Relaxed surfaces of TlCrS2 (R-3m)

Miller indices refer to the conventional cell with roughly a = 3.5 Å, c = 22.3 Å. A slab's termination, or an adsorbate's site, needn't be the most stable one. Unless it was free, the lattice is the bulk crystal's, which may come from another functional.

A (0001) slab (4 Cr, 8 S and 4 Tl atoms, net moment 12 μB), relaxed in r2SCAN+rVV10:
16
Lattice="3.5981 0 0 0 6.2321 0 0 0 28.9486" pbc="T T F"
Tl 0 0.055 7.538
S 1.799 5.205 9.539
S 0 2.067 9.557
Cr 1.799 1.046 10.831
Cr 0 4.141 10.824
S 1.799 3.125 12.086
S 0 6.217 12.113
Tl 1.799 5.19 14.391
Tl 0 2.08 14.557
S 1.799 1.053 16.836
S 0 4.146 16.862
Cr 1.799 3.13 18.124
Cr 0 6.225 18.117
S 0 2.066 19.409
S 1.799 5.203 19.392
Tl 1.799 0.983 21.411

A (0001) slab (2 Cr, 4 S and 2 Tl atoms, net moment 5.8 μB), relaxed in r2SCAN+rVV10 with the first 3 atoms held:
8
Lattice="3.5981 0 0 -1.799 3.116 0 0 0 26.5838" pbc="T T F"
Cr 1.799 1.039 10.837
S 0 0 12.11
Tl 0 2.077 14.474
Tl 0 0 7.284
S 0 2.077 9.511
S 1.799 1.039 16.665
Cr 0 0 18.019
S 0 2.077 19.166
